Relaxed point defects in AgMg2AlS4 (I-42m)

Each is one defect in a periodic cell, named by the atoms that it adds and removes. Nearby atoms may have rearranged, and its site needn't be the most stable one. Unless it was free, the lattice is the bulk crystal's, which may come from another functional.

Mg in place of one S atom (Ag6Al6Mg13S23, charge -4), loosely relaxed in r2SCAN:
48
Lattice="2.8591 -8.5773 -5.3743 2.8591 8.5773 -5.3743 8.5773 -2.8591 5.3743" pbc="T T T"
Mg 5.643 -2.607 -8.146
Mg 6.076 0.351 -7.936
S 6.985 -4.299 -6.806
S 10.402 -1.407 -6.674
S 4.253 4.623 -6.607
S 4.535 -1.084 -6.425
Ag 7.47 1.669 -6.273
Al 5.715 -5.632 -5.481
Ag 8.452 -2.61 -5.429
Ag 3.06 2.747 -5.302
Al 5.804 5.614 -5.306
Al 5.942 0.225 -4.987
Ag 13.593 -3.554 -4.762
S 9.846 1.411 -4.374
S 7.161 -6.913 -4.288
S 4.449 -4.238 -4.262
S 10.097 -4.331 -4.128
S 7.138 4.25 -4.149
S 4.835 6.98 -3.873
S 12.664 -0.697 -3.772
S 6.99 -1.437 -3.696
S 4.278 1.237 -3.66
Mg 11.683 -2.873 -2.868
Mg 8.558 -5.626 -2.778
Mg 8.642 0.027 -2.726
Mg 5.774 2.882 -2.67
Mg 6.061 -8.42 -2.558
Mg 5.705 -3.106 -2.514
Mg 3.108 -5.308 -2.413
Mg 2.708 -0.063 -2.422
S 9.882 4.076 -1.568
S 9.827 -7.225 -1.436
S 10.016 -1.57 -1.372
S 4.176 -1.653 -1.291
S 7.414 1.622 -1.29
S 7.371 -4.256 -1.196
S 1.411 1.56 -1.156
Ag 11.378 -5.619 -0.188
Al 8.687 -2.854 -0.084
Ag 5.812 -0.032 -0.146
Al 8.539 -8.447 0.003
Al 8.709 2.989 0.057
S 9.891 -4.146 1.344
S 7.371 -1.557 1.251
S 9.896 1.536 1.348
Mg 8.497 -5.855 2.437
Mg 5.745 -2.912 2.512
Mg 8.596 -0.006 2.715

Mg in place of one S atom (Ag6Al6Mg13S23, charge +3, atomic moments summing to 0.3 μB), relaxed in r2SCAN:
48
Lattice="2.8591 -8.5773 -5.3743 2.8591 8.5773 -5.3743 8.5773 -2.8591 5.3743" pbc="T T T"
Mg 5.782 -2.935 -8.105
S 4.501 4.314 -6.894
S 10.026 -1.436 -6.816
S 4.583 -1.249 -6.791
S 7.058 -4.427 -6.697
Mg 5.893 2.596 -5.82
Al 11.307 -0.185 -5.487
Al 5.793 -5.712 -5.37
Ag 8.661 -3.034 -5.316
Ag 3.137 -2.636 -5.268
Al 5.749 -0.212 -5.233
S 6.893 4.284 -4.212
S 4.356 6.957 -4.221
S 12.649 -1.399 -4.143
S 10.123 1.16 -4.08
S 4.502 1.316 -4.097
S 7.099 -6.95 -3.998
S 10.19 -4.509 -3.971
S 4.548 -4.414 -4.01
S 7.14 -1.394 -4.026
Mg 2.268 -4.998 -3.894
Mg 5.967 -8.819 -3.122
Mg 11.433 -2.89 -2.667
Mg 2.839 0.006 -2.66
Mg 11.314 2.845 -2.725
Mg 8.582 5.615 -2.736
Mg 5.805 -2.871 -2.61
Mg 8.611 -0.07 -2.601
Mg 8.687 -5.767 -2.544
Mg 5.754 2.792 -2.509
S 7.351 -4.174 -1.276
S 9.93 -1.619 -1.264
S 4.216 -1.524 -1.333
S 7.313 1.478 -1.267
S 1.618 1.565 -1.277
S 9.821 4.085 -1.332
S 9.95 -7.36 -1.098
Al 2.833 -2.816 -0.167
Ag 11.366 0.05 -0.052
Al 8.627 -2.882 0.058
Ag 5.754 -0.024 0.116
Al 8.586 2.79 0.052
Ag 5.988 -5.592 0.255
S 9.914 -4.23 1.365
S 7.304 -1.623 1.38
S 9.894 1.51 1.362
Mg 8.595 -0.041 2.743
Ag 8.522 -2.844 5.212

Mg in place of one S atom (Ag6Al6Mg13S23, charge +1, atomic moments summing to 0.4 μB), loosely relaxed in r2SCAN:
48
Lattice="2.8591 -8.5773 -5.3743 2.8591 8.5773 -5.3743 8.5773 -2.8591 5.3743" pbc="T T T"
Mg 5.782 -2.933 -8.102
Mg 8.261 0.291 -7.688
S 9.986 -1.331 -6.778
S 4.533 4.407 -6.761
S 7.053 -4.499 -6.694
S 4.439 -1.421 -6.743
Mg 6.212 2.618 -5.995
Al 5.981 -0.212 -5.596
Al 5.773 -5.787 -5.355
Al 11.33 -0.205 -5.436
Ag 2.891 2.811 -5.386
Ag 8.636 -2.99 -5.331
Ag 2.957 -2.779 -5.288
S 4.684 1.294 -4.261
S 6.971 4.38 -4.17
S 12.705 -1.428 -4.113
S 4.488 -4.471 -4.024
S 10.145 -4.55 -3.992
S 7.083 -1.412 -4.023
S 10.271 1.199 -3.99
S 4.447 7.079 -3.989
S 6.948 -7.076 -3.925
Mg 2.174 -4.964 -3.734
Mg 3.001 0.064 -2.789
Mg 11.436 -2.955 -2.666
Mg 8.607 -0.073 -2.675
Mg 8.516 5.717 -2.743
Mg 8.587 -5.82 -2.602
Mg 5.766 -2.916 -2.619
Mg 5.786 2.83 -2.633
Mg 11.366 2.94 -2.624
S 1.649 1.522 -1.36
S 7.345 -4.194 -1.263
S 9.925 -1.617 -1.295
S 4.21 -1.508 -1.349
S 7.309 1.491 -1.311
S 9.795 4.175 -1.307
S 9.922 -7.395 -1.159
Ag 5.944 -6.173 -0.343
Ag 0.079 -0.049 -0.064
Al 8.616 -2.879 0.036
Al 2.881 -2.699 0.01
Al 8.58 2.796 0.018
Ag 5.698 0.039 0.103
S 7.303 -1.588 1.348
S 9.921 1.501 1.295
S 9.922 -4.171 1.383
Mg 8.622 -0.037 2.71

Mg in place of one S atom (Ag6Al6Mg13S23, charge -1, atomic moments summing to 0.4 μB), loosely relaxed in r2SCAN:
48
Lattice="2.8591 -8.5773 -5.3743 2.8591 8.5773 -5.3743 8.5773 -2.8591 5.3743" pbc="T T T"
Mg 5.691 -2.871 -7.997
Mg 6.151 0.32 -7.815
S 10.233 -1.399 -6.792
S 7.072 -4.357 -6.719
S 4.543 -1.127 -6.651
S 4.371 4.494 -6.695
Ag 7.634 1.591 -6.072
Al 5.767 -5.629 -5.385
Ag 14.219 -2.816 -5.326
Ag 8.547 -2.715 -5.342
Ag 2.968 2.838 -5.336
Al 5.663 5.702 -5.288
Al 5.874 0.238 -4.955
S 7.261 -6.892 -4.285
S 10.024 1.317 -4.226
S 7.019 4.314 -4.187
S 4.474 -4.268 -4.125
S 10.211 -4.329 -4.065
S 12.717 -1.167 -4.011
S 4.443 7.1 -3.924
S 6.958 -1.435 -3.801
S 4.218 1.257 -3.77
Mg 8.588 0.013 -2.753
Mg 6.107 -8.272 -2.67
Mg 8.604 -5.6 -2.705
Mg 5.732 2.843 -2.725
Mg 3.029 -5.542 -2.629
Mg 11.435 -2.764 -2.644
Mg 5.71 -2.957 -2.458
Mg 2.703 -0.054 -2.488
S 9.848 -7.256 -1.38
S 9.884 -1.507 -1.281
S 7.361 1.613 -1.347
S 9.932 4.155 -1.34
S 7.293 -4.254 -1.186
S 4.1 -1.578 -1.211
S 1.497 1.651 -1.228
Al 8.52 -8.571 -0.072
Ag 11.42 -5.682 -0.1
Ag 5.868 -0.077 -0.117
Al 8.604 -2.879 -0.023
Al 8.614 2.901 0
S 9.897 -4.169 1.323
S 7.33 -1.587 1.327
S 9.897 1.594 1.326
Mg 8.511 -5.778 2.561
Mg 5.731 -2.976 2.561
Mg 8.571 0.03 2.674

Mg in place of one S atom (Ag6Al6Mg13S23, charge -3, atomic moments summing to 0.3 μB), loosely relaxed in r2SCAN:
48
Lattice="2.8591 -8.5773 -5.3743 2.8591 8.5773 -5.3743 8.5773 -2.8591 5.3743" pbc="T T T"
Mg 5.607 -2.633 -8.162
Mg 6.041 0.316 -7.936
S 6.962 -4.303 -6.811
S 10.367 -1.363 -6.713
S 4.331 4.599 -6.617
S 4.538 -1.106 -6.409
Ag 7.439 1.657 -6.209
Al 5.721 -5.631 -5.454
Ag 8.491 -2.684 -5.462
Ag 3.016 2.783 -5.325
Al 5.798 5.667 -5.274
Al 5.874 0.212 -4.94
Ag 13.587 -3.573 -4.762
S 9.874 1.417 -4.364
S 7.198 -6.892 -4.284
S 4.495 -4.22 -4.187
S 7.131 4.201 -4.242
S 10.111 -4.335 -4.141
S 7.054 -1.409 -3.767
S 12.655 -0.739 -3.785
S 4.855 6.988 -3.783
S 4.244 1.268 -3.672
Mg 11.666 -2.894 -2.853
Mg 8.585 -5.603 -2.759
Mg 8.673 0.035 -2.718
Mg 5.755 2.892 -2.685
Mg 6.089 -8.328 -2.606
Mg 3.088 -5.36 -2.526
Mg 5.777 -2.986 -2.53
Mg 2.693 -0.044 -2.416
S 9.868 4.066 -1.56
S 9.851 -7.216 -1.42
S 10.013 -1.586 -1.367
S 4.175 -1.627 -1.28
S 7.388 1.616 -1.321
S 7.347 -4.241 -1.203
S 1.408 1.564 -1.113
Ag 11.386 -5.64 -0.134
Al 8.674 -2.856 -0.07
Ag 5.836 -0.037 -0.138
Al 8.55 -8.446 -0.009
Al 8.683 2.95 0.034
S 9.894 -4.143 1.349
S 7.356 -1.57 1.266
S 9.874 1.514 1.334
Mg 8.52 -5.852 2.458
Mg 5.715 -2.939 2.492
Mg 8.592 -0.03 2.726

Mg in place of one Ag atom (Ag5Al6Mg13S24, charge +1), loosely relaxed in r2SCAN:
48
Lattice="2.8591 -8.5773 -5.3743 2.8591 8.5773 -5.3743 8.5773 -2.8591 5.3743" pbc="T T T"
Mg 5.713 -2.87 -8.027
Mg 8.596 0.006 -8.033
Mg 5.721 2.875 -8.032
S 6.988 -4.459 -6.697
S 4.421 -1.288 -6.704
S 10.14 -1.326 -6.695
S 7.008 1.29 -6.699
S 4.401 4.435 -6.701
Ag 8.546 -2.878 -5.373
Al 5.715 -0.002 -5.369
Al 5.707 -5.732 -5.347
S 7.012 -7.028 -4.053
S 4.406 -4.433 -4.055
S 10.141 -4.42 -4.057
S 12.794 -1.359 -4.105
S 7.004 -1.3 -4.052
S 4.421 1.299 -4.055
S 10.152 1.259 -4.065
S 6.981 4.44 -4.055
S 4.36 7.074 -4.102
Mg 8.574 -5.718 -2.686
Mg 5.712 -2.864 -2.686
Mg 11.413 -2.868 -2.667
Mg 2.875 -0.007 -2.711
Mg 8.57 -0.012 -2.692
Mg 5.717 2.85 -2.684
S 9.879 -7.292 -1.326
S 7.278 -4.158 -1.321
S 9.873 -1.558 -1.322
S 4.155 -1.548 -1.316
S 1.494 1.499 -1.271
S 7.321 1.595 -1.332
S 9.939 4.217 -1.28
Al 8.583 -8.592 -0.03
Ag 5.714 -5.72 -0.005
Ag 11.435 -5.711 -0.009
Al 8.576 -2.86 -0.009
Al 2.853 -2.849 -0.027
Ag 5.748 0.016 -0.011
Ag 11.436 -0.009 -0.004
Al 8.59 2.87 0.02
Mg 11.435 5.716 -0.001
S 9.87 -4.148 1.323
S 7.288 -1.565 1.322
S 9.893 1.574 1.322
Mg 8.577 -5.735 2.644
Mg 5.706 -2.855 2.65
Mg 8.573 0.019 2.658

Al in place of one S atom (Ag6Al7Mg12S23, charge +1), relaxed in r2SCAN:
48
Lattice="2.8591 -8.5773 -5.3743 2.8591 8.5773 -5.3743 8.5773 -2.8591 5.3743" pbc="T T T"
Mg 5.688 -2.794 -8.035
S 7.047 -4.361 -6.783
S 10.041 -1.294 -6.805
S 4.436 -1.221 -6.659
S 4.44 4.281 -6.745
Al 7.125 1.509 -6.28
Al 5.757 -5.641 -5.477
Ag 8.534 -2.853 -5.351
Al 5.685 5.607 -5.399
Ag 2.901 2.851 -5.25
Al 5.583 -0.041 -5.069
S 7.143 -6.904 -4.229
S 4.497 -4.282 -4.202
S 10.195 -4.355 -4.098
S 12.669 -1.285 -4.121
S 10.033 1.227 -4.135
S 6.996 4.248 -4.123
S 4.427 6.975 -4.1
S 6.988 -1.399 -3.925
S 4.211 1.206 -3.799
Mg 5.923 -8.567 -3.058
Mg 2.822 -5.514 -3.09
Mg 8.662 -5.681 -2.766
Mg 11.389 2.753 -2.702
Mg 8.54 5.65 -2.712
Mg 5.705 -2.918 -2.593
Mg 11.441 -2.826 -2.647
Mg 8.549 -0.08 -2.631
Mg 5.67 2.756 -2.647
Mg 2.7 -0.1 -2.483
S 9.835 -7.283 -1.354
S 7.442 -4.098 -1.378
S 9.881 4.117 -1.364
S 7.316 1.552 -1.321
S 4.14 -1.639 -1.244
S 9.933 -1.527 -1.245
S 1.485 1.605 -1.245
Al 8.51 -8.606 -0.113
Ag 11.373 -5.655 -0.09
Ag 5.987 -5.516 0.007
Ag 5.799 -0.066 -0.045
Al 8.595 2.862 -0.002
Ag 11.383 5.68 -0.009
Al 8.65 -2.841 0.051
S 9.879 1.594 1.345
S 9.842 -4.223 1.377
S 7.279 -1.61 1.35
Mg 8.567 0.01 2.671

Al in place of one S atom (Ag6Al7Mg12S23, charge +3), loosely relaxed in r2SCAN:
48
Lattice="2.8591 -8.5773 -5.3743 2.8591 8.5773 -5.3743 8.5773 -2.8591 5.3743" pbc="T T T"
Mg 5.865 -2.869 -8.05
S 4.573 4.251 -6.855
S 10.029 -1.445 -6.828
S 4.796 -1.081 -6.751
S 7.137 -4.384 -6.657
Ag 8.168 1.813 -5.702
Al 5.872 2.778 -5.648
Al 11.328 -0.205 -5.493
Al 5.839 -5.694 -5.392
Ag 3.303 -2.443 -5.261
Al 6.083 0.022 -5.284
Ag 8.69 -2.958 -5.215
S 10.038 1.122 -4.161
S 4.617 1.45 -4.169
S 6.812 4.373 -4.222
S 4.326 7.063 -4.242
S 4.596 -4.339 -4.098
S 12.681 -1.368 -4.129
S 7.111 -6.932 -3.982
Mg 2.342 -4.972 -3.935
S 10.218 -4.498 -3.907
S 7.126 -1.38 -3.93
Mg 5.902 -8.737 -3.043
Mg 11.185 2.841 -2.853
Mg 2.831 0.009 -2.724
Mg 11.548 -2.906 -2.638
Mg 8.653 -0.12 -2.551
Mg 8.649 -5.716 -2.472
Mg 5.821 -2.936 -2.537
Mg 5.825 2.839 -2.457
S 4.213 -1.482 -1.376
S 9.896 -1.771 -1.271
S 1.671 1.601 -1.342
S 9.826 4.1 -1.346
S 7.365 1.474 -1.233
S 9.951 -7.353 -1.081
S 7.145 -4.378 -1.078
Al 2.802 -2.712 -0.173
Al 8.531 -3.008 0.048
Ag 11.102 -0.1 0.064
Ag 5.733 -0.011 0.124
Al 8.605 2.822 0.085
S 9.918 -4.294 1.347
S 7.327 -1.615 1.357
S 9.939 1.584 1.419
Mg 5.732 -2.947 2.601
Mg 8.594 -0.007 2.74
Ag 8.52 -2.755 5.153

Al in place of one S atom (Ag6Al7Mg12S23, charge -1), loosely relaxed in r2SCAN:
48
Lattice="2.8591 -8.5773 -5.3743 2.8591 8.5773 -5.3743 8.5773 -2.8591 5.3743" pbc="T T T"
Mg 5.694 -2.74 -8.051
S 9.963 -1.18 -6.852
S 7.044 -4.331 -6.797
S 4.658 4.201 -6.731
S 4.33 -1.291 -6.638
Al 6.993 1.576 -6.381
Al 5.759 -5.595 -5.472
Al 11.306 -0.01 -5.482
Ag 8.535 -2.754 -5.378
Ag 2.876 8.472 -5.389
Ag 2.941 2.893 -5.349
Al 5.785 5.587 -5.322
Al 5.514 0.042 -5.157
S 7.123 -6.905 -4.259
S 12.58 -1.431 -4.29
S 4.444 -4.329 -4.171
S 10.134 -4.375 -4.109
S 4.459 6.977 -4.104
S 7.105 4.36 -4.01
S 6.907 -1.359 -3.942
S 10.292 1.182 -3.879
S 4.185 1.255 -3.783
Mg 2.952 -5.997 -3.187
Mg 5.625 -8.253 -2.914
Mg 8.564 -5.661 -2.74
Mg 11.416 -2.835 -2.663
Mg 8.532 -0.038 -2.704
Mg 5.718 2.827 -2.72
Mg 5.687 -2.951 -2.59
Mg 11.568 2.731 -2.55
Mg 8.535 5.752 -2.642
Mg 2.724 -0.061 -2.446
S 9.787 -7.27 -1.375
S 9.887 4.106 -1.379
S 7.398 -4.1 -1.285
S 9.898 -1.524 -1.253
S 7.296 1.563 -1.33
S 1.475 1.654 -1.252
S 4.155 -1.62 -1.244
Ag 6.147 -6.01 -0.204
Ag 11.316 -5.717 -0.068
Ag 5.8 -0.07 -0.045
Al 8.579 2.879 -0.022
Al 8.649 -2.844 0.082
S 9.889 1.619 1.318
S 9.868 -4.192 1.431
S 7.311 -1.568 1.381
Mg 8.567 0.072 2.674

Al in place of one S atom (Ag6Al7Mg12S23, charge -3), loosely relaxed in r2SCAN:
48
Lattice="2.8591 -8.5773 -5.3743 2.8591 8.5773 -5.3743 8.5773 -2.8591 5.3743" pbc="T T T"
Mg 5.679 -2.621 -7.907
Mg 5.814 2.537 -7.94
S 10.394 -1.361 -6.817
S 4.499 4.283 -6.667
S 6.988 -4.244 -6.596
S 4.118 -1.278 -6.599
Al 7.257 1.09 -6.316
Ag 7.742 -1.484 -6.012
Al 5.74 -5.646 -5.358
Ag 2.885 8.487 -5.421
Ag 2.813 -2.975 -5.275
Al 5.696 5.579 -5.293
Al 5.462 -0.026 -5.151
S 7.134 -7.013 -4.216
S 10.12 -4.401 -4.215
S 12.806 -1.421 -4.109
S 4.417 6.956 -4.113
S 4.357 -4.524 -3.99
S 7.04 4.406 -3.952
S 10.489 1.146 -3.945
S 4.176 1.364 -3.8
S 6.566 -1.411 -3.623
Mg 8.151 0.442 -3.572
Mg 5.854 -8.62 -2.804
Mg 8.667 -5.735 -2.797
Mg 11.324 -2.835 -2.753
Mg 5.636 2.925 -2.587
Mg 2.818 -0.053 -2.47
Mg 5.604 -3.175 -2.402
S 9.801 -1.48 -1.453
S 9.951 -7.303 -1.41
S 7.349 1.588 -1.439
S 9.968 4.056 -1.398
S 7.463 -4.26 -1.26
S 1.533 1.622 -1.258
S 4.113 -1.667 -1.18
Ag 5.874 -0.061 -0.159
Al 8.729 -8.66 -0.074
Al 8.733 -2.828 -0.067
Ag 5.959 -5.863 -0.005
Ag 11.36 -0.076 -0.033
Al 8.598 2.858 -0.045
S 7.397 -1.576 1.268
S 9.945 1.662 1.328
S 9.926 -4.123 1.394
Mg 5.875 -2.929 2.626
Mg 8.677 0.028 2.609
Mg 8.758 -5.796 2.73

Al in place of one S atom (Ag6Al7Mg12S23, charge +2, atomic moments summing to 0.4 μB), loosely relaxed in r2SCAN:
48
Lattice="2.8591 -8.5773 -5.3743 2.8591 8.5773 -5.3743 8.5773 -2.8591 5.3743" pbc="T T T"
Mg 5.719 -2.883 -8.017
S 10.058 -1.454 -6.837
S 4.521 -1.163 -6.754
S 4.656 4.114 -6.823
S 7.055 -4.392 -6.67
Al 6.498 2.498 -6.18
Al 11.318 -0.19 -5.498
Al 5.793 -5.693 -5.366
Al 5.743 5.615 -5.431
Ag 8.544 -2.873 -5.253
Ag 3.089 -2.614 -5.293
Al 5.585 0.161 -5.264
Ag 2.879 2.884 -5.302
S 12.656 -1.404 -4.158
S 6.942 4.143 -4.178
S 4.394 6.881 -4.159
S 7.009 -1.172 -4.106
S 10.133 1.165 -4.105
S 7.099 -6.96 -4.012
S 10.158 -4.439 -4.026
S 4.568 -4.342 -4.049
Mg 2.325 -5.034 -3.902
S 4.224 1.256 -3.846
Mg 5.926 -8.777 -3.053
Mg 8.581 5.528 -2.763
Mg 11.396 -2.85 -2.655
Mg 5.805 -2.748 -2.679
Mg 11.354 2.74 -2.67
Mg 8.693 -5.734 -2.591
Mg 8.564 -0.042 -2.629
Mg 5.648 2.744 -2.558
Mg 2.745 -0.088 -2.499
S 7.41 -4.056 -1.374
S 7.284 1.508 -1.265
S 9.864 4.044 -1.324
S 4.191 -1.603 -1.237
S 9.919 -1.54 -1.245
S 1.549 1.573 -1.187
S 9.936 -7.345 -1.126
Ag 6.095 -5.847 -0.279
Ag 11.409 5.635 -0.064
Al 8.652 -2.857 0.068
Ag 5.775 -0.042 0.1
Al 8.566 2.805 0.055
S 9.863 -4.271 1.402
S 7.304 -1.643 1.406
S 9.876 1.542 1.382
Mg 8.599 -0.041 2.744

Al in place of one S atom (Ag6Al7Mg12S23, charge +4, atomic moments summing to 0.4 μB), loosely relaxed in r2SCAN:
48
Lattice="2.8591 -8.5773 -5.3743 2.8591 8.5773 -5.3743 8.5773 -2.8591 5.3743" pbc="T T T"
Mg 5.819 -2.896 -8.109
S 10.007 -1.432 -6.862
S 4.606 4.161 -6.884
S 4.65 -1.144 -6.831
S 7.077 -4.381 -6.698
Al 5.83 2.68 -5.606
Al 11.28 -0.172 -5.522
Al 5.819 -5.666 -5.372
Ag 8.702 -3.018 -5.321
Ag 3.212 -2.54 -5.275
Ag 8.599 2.83 -5.301
Al 5.685 -0.275 -5.13
S 4.346 6.961 -4.291
S 12.605 -1.418 -4.199
S 10.037 1.153 -4.15
S 6.828 4.264 -4.204
S 4.578 -4.335 -4.056
S 4.557 1.4 -4.107
S 7.114 -6.909 -4.002
Mg 2.37 -5.107 -4
S 10.194 -4.507 -3.969
S 7.158 -1.393 -4.013
Mg 6.035 -8.855 -3.256
Mg 11.261 2.794 -2.822
Mg 11.421 -2.873 -2.686
Mg 5.836 -2.887 -2.576
Mg 8.633 -0.082 -2.581
Mg 2.75 -0.022 -2.584
Mg 8.665 5.645 -2.65
Mg 8.694 -5.749 -2.521
Mg 5.796 2.802 -2.373
S 4.224 -1.515 -1.337
S 1.619 1.613 -1.263
S 9.86 4.029 -1.338
S 7.311 -4.225 -1.21
S 9.918 -1.657 -1.25
S 7.347 1.443 -1.224
S 9.957 -7.345 -1.076
Al 2.822 -2.814 -0.208
Ag 11.262 0.068 -0.061
Al 8.609 -2.912 0.081
Al 8.606 2.785 0.078
Ag 5.744 -0.014 0.156
S 9.924 -4.264 1.375
S 7.311 -1.617 1.388
S 9.914 1.536 1.406
Mg 8.585 -0.015 2.747
Ag 8.511 -2.826 5.162

Al in place of one S atom (Ag6Al7Mg12S23, charge -2, atomic moments summing to 0.3 μB), relaxed in r2SCAN:
48
Lattice="2.8591 -8.5773 -5.3743 2.8591 8.5773 -5.3743 8.5773 -2.8591 5.3743" pbc="T T T"
Mg 5.904 2.73 -7.98
Mg 5.743 -2.62 -7.921
S 10.389 -1.461 -6.804
S 4.441 4.294 -6.751
S 7.057 -4.246 -6.618
S 4.177 -1.315 -6.55
Al 7.201 0.926 -6.567
Ag 7.815 -1.567 -6.061
Al 5.761 -5.626 -5.396
Al 5.683 5.567 -5.385
Ag 14.236 -2.853 -5.342
Ag 2.883 2.884 -5.274
Al 5.495 -0.014 -5.132
S 7.141 -6.98 -4.219
S 10.157 -4.343 -4.156
S 4.424 6.954 -4.201
S 4.405 -4.418 -4.079
S 10.124 1.222 -4.149
S 12.757 -1.271 -4.03
S 7.025 4.359 -4.037
S 4.22 1.323 -3.767
S 6.758 -1.336 -3.673
Mg 5.984 -8.744 -2.921
Mg 8.667 -5.698 -2.799
Mg 11.433 -2.849 -2.71
Mg 8.544 -0.022 -2.736
Mg 11.459 2.699 -2.747
Mg 5.681 2.898 -2.589
Mg 5.675 -3.089 -2.501
Mg 2.774 -0.064 -2.467
S 9.859 -7.313 -1.395
S 9.985 4.055 -1.356
S 7.462 -4.206 -1.287
S 9.927 -1.501 -1.316
S 7.357 1.596 -1.326
S 4.136 -1.674 -1.244
S 1.526 1.629 -1.248
Ag 5.575 -5.68 -0.412
Al 8.607 -8.647 -0.06
Ag 5.81 -0.066 -0.113
Ag 11.286 -5.816 0.039
Al 8.698 -2.848 -0.005
Al 8.621 2.895 0.03
S 7.367 -1.57 1.285
S 9.871 -4.162 1.418
S 9.941 1.665 1.392
Mg 5.873 -3.007 2.601
Mg 8.637 0.038 2.66

Al in place of one Ag atom (Ag5Al7Mg12S24, charge +2), loosely relaxed in r2SCAN:
48
Lattice="2.8591 -8.5773 -5.3743 2.8591 8.5773 -5.3743 8.5773 -2.8591 5.3743" pbc="T T T"
Mg 5.675 -2.862 -7.995
Mg 8.582 0.042 -7.998
Mg 5.742 2.858 -7.994
S 6.915 -4.508 -6.702
S 10.112 -1.352 -6.693
S 4.418 -1.286 -6.67
S 4.391 4.43 -6.699
S 7.014 1.302 -6.639
Ag 8.479 -2.911 -5.382
Ag 2.864 2.827 -5.378
Al 5.677 -5.755 -5.293
Al 5.708 -0.002 -5.328
Ag 8.58 2.878 -5.335
S 12.898 -1.47 -4.178
S 4.245 7.183 -4.169
S 7.015 -7.055 -4.061
S 10.136 -4.409 -4.071
S 10.216 1.221 -4.062
S 4.38 -4.443 -4.036
S 7.001 -1.309 -4.033
S 4.409 1.304 -4.022
S 6.934 4.503 -4.03
Mg 8.572 -5.723 -2.693
Mg 5.707 -2.871 -2.671
Mg 11.418 -2.907 -2.653
Mg 2.87 -0.042 -2.723
Mg 8.593 -0.022 -2.707
Mg 5.707 2.866 -2.674
S 7.403 1.667 -1.382
S 9.892 -7.309 -1.345
S 7.271 -4.177 -1.32
S 9.896 -1.562 -1.341
S 4.163 -1.525 -1.301
S 1.388 1.392 -1.2
S 10.048 4.324 -1.217
Al 8.594 -8.617 -0.081
Al 2.837 -2.825 -0.063
Ag 5.808 0.084 -0.07
Ag 11.428 -5.725 -0.014
Al 8.585 -2.863 -0.042
Al 8.616 2.889 0.055
S 9.875 -4.146 1.296
S 7.29 -1.549 1.267
S 9.913 1.571 1.324
Mg 8.62 -5.732 2.616
Mg 5.715 -2.802 2.617
Mg 8.555 0.008 2.624
Al 8.574 -2.86 5.366

Al in place of one Ag atom (Ag5Al7Mg12S24, charge +1, atomic moments summing to 0.4 μB), relaxed in r2SCAN:
48
Lattice="2.8591 -8.5773 -5.3743 2.8591 8.5773 -5.3743 8.5773 -2.8591 5.3743" pbc="T T T"
Al 5.754 0.036 -10.448
Mg 8.516 0.002 -8.082
Mg 5.704 2.807 -8.087
Mg 5.719 -2.863 -8.024
S 6.932 -4.513 -6.702
S 4.422 -1.279 -6.702
S 10.077 -1.298 -6.728
S 7.002 1.304 -6.678
S 4.438 4.387 -6.726
Ag 8.507 -2.894 -5.407
Al 5.709 0.008 -5.355
Ag 2.881 2.849 -5.368
Al 5.654 -5.784 -5.34
S 12.676 -1.286 -4.18
S 4.426 6.953 -4.162
S 6.996 -7.059 -4.079
S 4.38 -4.45 -4.072
S 10.146 -4.39 -4.075
S 7.017 -1.29 -4.056
S 4.411 1.287 -4.012
S 10.136 1.341 -4.04
S 7.051 4.415 -4.011
Mg 8.563 -5.712 -2.744
Mg 5.72 -2.878 -2.726
Mg 11.423 -2.852 -2.678
Mg 2.852 -0.051 -2.692
Mg 8.587 0.005 -2.697
Mg 5.726 2.851 -2.669
S 9.842 -7.278 -1.371
S 7.285 -4.16 -1.362
S 4.188 -1.578 -1.332
S 9.886 -1.546 -1.325
S 7.394 1.657 -1.333
S 1.378 1.381 -1.204
S 10.088 4.353 -1.133
Al 8.48 -8.513 -0.074
Al 2.938 -2.943 -0.054
Ag 5.78 0.056 -0.07
Ag 5.729 -5.691 0.015
Ag 11.421 -5.734 -0.047
Al 8.577 -2.864 -0.04
Al 8.647 2.912 0.058
S 9.874 -4.156 1.288
S 7.275 -1.566 1.279
S 9.898 1.56 1.351
Mg 8.618 -5.696 2.687
Mg 5.746 -2.82 2.697
Mg 8.539 -0.013 2.659
